Relaxed surfaces of BiZr3Ru4 (Im-3m)

Miller indices refer to the conventional cell with roughly a = 6.5 Å. A slab's termination, or an adsorbate's site, needn't be the most stable one. Unless it was free, the lattice is the bulk crystal's, which may come from another functional.

A (110) slab (3 Bi, 12 Ru and 9 Zr atoms), relaxed in r2SCAN+rVV10 with the first 8 atoms held:
24
Lattice="5.6372 0 0 -1.8791 5.3148 0 0 0 26.507" pbc="T T F"
Zr 0 0 12.103
Ru 2.819 0 12.103
Ru -0.94 2.657 12.103
Bi 1.879 2.657 12.103
Ru 0.94 1.329 14.404
Zr 3.758 1.329 14.404
Zr 0 3.986 14.404
Ru 2.819 3.986 14.404
Bi 0 0 7.226
Zr 1.879 2.657 7.487
Ru 2.819 0 7.723
Ru -0.94 2.657 7.723
Ru 0.944 1.335 9.807
Zr 3.78 1.313 9.763
Zr -0.022 4.002 9.763
Ru 2.814 3.98 9.807
Bi 0 0 16.714
Ru 2.819 0 16.687
Ru -0.94 2.657 16.687
Zr 1.879 2.657 16.759
Ru 0.999 1.413 18.838
Ru 2.759 3.902 18.838
Zr 3.824 1.282 19.06
Zr -0.066 4.033 19.06

A (211) slab (4 Bi, 16 Ru and 12 Zr atoms), relaxed in r2SCAN+rVV10 with the first 16 atoms held:
32
Lattice="5.6372 0 0 0 9.2056 0 0 0 24.301" pbc="T T F"
Zr 1.879 2.301 10.157
Ru 4.698 2.301 10.157
Zr 1.879 6.904 10.157
Ru 4.698 6.904 10.157
Zr 0 0 11.486
Ru 2.819 0 11.486
Bi 0 4.603 11.486
Ru 2.819 4.603 11.486
Ru 0.94 2.301 12.815
Zr 3.758 2.301 12.815
Ru 0.94 6.904 12.815
Zr 3.758 6.904 12.815
Bi 1.879 0 14.144
Ru 4.698 0 14.144
Zr 1.879 4.603 14.144
Ru 4.698 4.603 14.144
Zr 5.579 2.36 7.594
Zr 5.579 6.846 7.594
Ru 2.646 2.374 7.82
Ru 2.646 6.831 7.82
Bi 3.704 0 8.619
Ru 0.755 4.603 8.779
Zr 3.619 4.603 8.751
Ru 0.84 0 8.911
Ru 2.952 2.279 15.346
Ru 2.952 6.926 15.346
Zr 0.034 2.319 15.588
Zr 0.034 6.887 15.588
Ru 1.007 4.603 16.493
Ru 0.553 0 16.636
Zr 3.713 0 16.686
Bi 3.793 4.603 16.886

A (321) slab (6 Bi, 24 Ru and 18 Zr atoms), relaxed in r2SCAN+rVV10 with the first 16 atoms held:
48
Lattice="5.6372 0 0 -1.8791 14.0617 0 0 0 24.5683" pbc="T T F"
Bi 1.879 4.018 10.979
Ru 4.698 4.018 10.979
Ru 0.94 11.049 10.979
Zr 3.758 11.049 10.979
Zr 0 1.507 11.849
Ru 2.819 1.507 11.849
Ru -0.94 8.537 11.849
Zr 1.879 8.537 11.849
Zr 0 6.026 12.719
Ru 2.819 6.026 12.719
Ru -0.94 13.057 12.719
Bi 1.879 13.057 12.719
Ru 0.94 3.515 13.589
Zr 3.758 3.515 13.589
Zr 0 10.546 13.589
Ru 2.819 10.546 13.589
Bi 5.56 0.035 7.423
Zr 1.848 7.023 7.624
Ru -0.78 6.767 7.776
Ru 0.868 13.959 7.835
Zr 0.081 4.449 8.351
Zr 1.861 11.587 8.365
Ru 2.824 4.713 8.498
Ru -1.079 11.651 8.619
Bi -0.065 9.135 8.975
Zr 3.653 2.033 9.12
Ru 2.756 9.01 9.335
Ru 0.766 1.972 9.366
Zr 3.808 6.539 10.106
Ru 0.968 6.551 10.138
Zr -0.041 13.565 10.132
Ru 2.746 13.573 10.138
Zr 1.885 1.011 14.444
Ru 4.725 1.026 14.442
Ru 0.928 8.035 14.412
Bi 3.726 8.031 14.42
Ru 4.783 5.555 15.215
Zr 3.875 12.531 15.437
Ru 1.072 12.613 15.359
Zr 1.929 5.521 15.468
Ru 2.877 2.948 15.966
Ru -0.83 10.009 15.976
Zr 1.847 10.13 16.266
Bi 0.032 3.173 16.403
Ru 0.964 0.543 16.716
Zr 3.886 0.536 16.92
Zr -0.095 7.597 16.918
Ru 2.387 7.673 16.864

A (111) slab (6 Bi, 24 Ru and 18 Zr atoms), relaxed in r2SCAN+rVV10 with the first 20 atoms held:
48
Lattice="9.2056 0 0 4.6028 7.9723 0 0 0 26.2745" pbc="T T F"
Ru 0 0 11.258
Ru 4.603 0 11.258
Ru 2.301 3.986 11.258
Ru 6.904 3.986 11.258
Zr 2.301 1.329 12.198
Zr 6.904 1.329 12.198
Zr 4.603 5.315 12.198
Bi 9.206 5.315 12.198
Ru 4.603 2.657 13.137
Ru 9.206 2.657 13.137
Ru 6.904 6.644 13.137
Ru 11.507 6.644 13.137
Bi 0 0 14.077
Zr 4.603 0 14.077
Zr 2.301 3.986 14.077
Zr 6.904 3.986 14.077
Ru 2.301 1.329 15.016
Ru 6.904 1.329 15.016
Ru 4.603 5.315 15.016
Ru 9.206 5.315 15.016
Ru 4.737 2.735 7.779
Ru 11.448 6.61 7.959
Bi 0.062 0.036 8.345
Zr 4.646 0.067 8.473
Zr 2.38 3.99 8.473
Zr 6.907 3.988 8.472
Ru 9.132 5.273 9.423
Ru 2.29 1.322 9.533
Ru 6.946 1.389 9.506
Ru 4.676 5.321 9.506
Zr 9.206 2.649 10.212
Zr 6.897 6.648 10.212
Zr 11.48 6.628 10.332
Bi 4.598 2.655 10.399
Zr 9.201 2.667 15.935
Zr 6.91 6.635 15.935
Zr 11.467 6.62 16.042
Bi 4.598 2.655 16.112
Ru 6.899 3.983 16.791
Ru 11.525 4.038 16.753
Ru 9.259 7.962 16.753
Ru 13.715 7.919 16.858
Zr 2.223 1.284 17.794
Zr 6.958 1.315 17.794
Zr 4.618 5.368 17.794
Bi 9.277 5.356 17.962
Ru 9.138 2.521 18.341
Ru 6.752 6.653 18.341

A (110) slab (2 Bi, 8 Ru and 6 Zr atoms), relaxed in RPBE with the first 8 atoms held:
16
Lattice="5.7189 0 0 -1.9063 5.3919 0 0 0 22.0042" pbc="T T F"
Zr 3.878 1.302 6.273
Zr -0.065 4.09 6.273
Ru 1.028 1.453 6.435
Ru 2.785 3.939 6.435
Bi 0 0 8.585
Ru 2.859 0 8.585
Ru -0.953 2.696 8.585
Zr 1.906 2.696 8.585
Ru 0.94 1.329 10.957
Zr 3.776 1.374 10.96
Zr 0.037 4.018 10.96
Ru 2.873 4.062 10.957
Ru 2.859 0 13.036
Ru -0.953 2.696 13.036
Zr 0 0 13.209
Bi 1.906 2.696 13.555

A (110) slab with N added as an adsorbate (2 Bi, 1 N, 8 Ru and 6 Zr atoms), relaxed in RPBE with the first 8 atoms held:
17
Lattice="5.7189 0 0 -1.9063 5.3919 0 0 0 22.0042" pbc="T T F"
Bi 1.906 2.696 5.991
Zr 0 0 6.316
Ru 2.859 0 6.505
Ru -0.953 2.696 6.505
Ru 0.953 1.348 8.585
Zr 3.813 1.348 8.585
Zr 0 4.044 8.585
Ru 2.859 4.044 8.585
Bi 5.714 0.003 10.909
Ru -0.946 2.706 10.93
Ru 0.969 5.366 10.905
Zr 1.922 2.688 10.98
Ru 1.109 1.348 13.046
Ru 2.835 4.017 13.131
Zr 3.893 1.335 13.36
Zr 0.011 4.047 13.381
N 4.193 3.096 14.337

A (110) slab with N added as an adsorbate (2 Bi, 1 N, 8 Ru and 6 Zr atoms), relaxed in RPBE with the first 8 atoms held:
17
Lattice="5.7189 0 0 -1.9063 5.3919 0 0 0 22.0042" pbc="T T F"
Bi 1.906 2.696 5.991
Zr 0 0 6.316
Ru 2.859 0 6.505
Ru -0.953 2.696 6.505
Ru 0.953 1.348 8.585
Zr 3.813 1.348 8.585
Zr 0 4.044 8.585
Ru 2.859 4.044 8.585
Bi 0 0 10.859
Zr 1.906 2.696 10.945
Ru 2.86 0 11.001
Ru -0.953 2.695 11.001
Ru 0.905 1.278 13.096
Ru 2.91 4.113 13.096
Zr 0.119 3.96 13.35
Zr 3.695 1.431 13.35
N 1.907 2.695 14.059

A (110) slab (2 Bi, 8 Ru and 6 Zr atoms), relaxed in RPBE with the first 8 atoms held:
16
Lattice="5.7189 0 0 -1.9063 5.3919 0 0 0 22.0042" pbc="T T F"
Bi 1.906 2.696 5.991
Zr 0 0 6.316
Ru 2.859 0 6.505
Ru -0.953 2.696 6.505
Ru 0.953 1.348 8.585
Zr 3.813 1.348 8.585
Zr 0 4.044 8.585
Ru 2.859 4.044 8.585
Bi 0 0 10.906
Ru 2.86 0 10.98
Ru -0.953 2.695 10.98
Zr 1.906 2.696 10.975
Ru 1.021 1.442 13.103
Ru 2.793 3.949 13.103
Zr 3.882 1.299 13.266
Zr -0.069 4.092 13.265
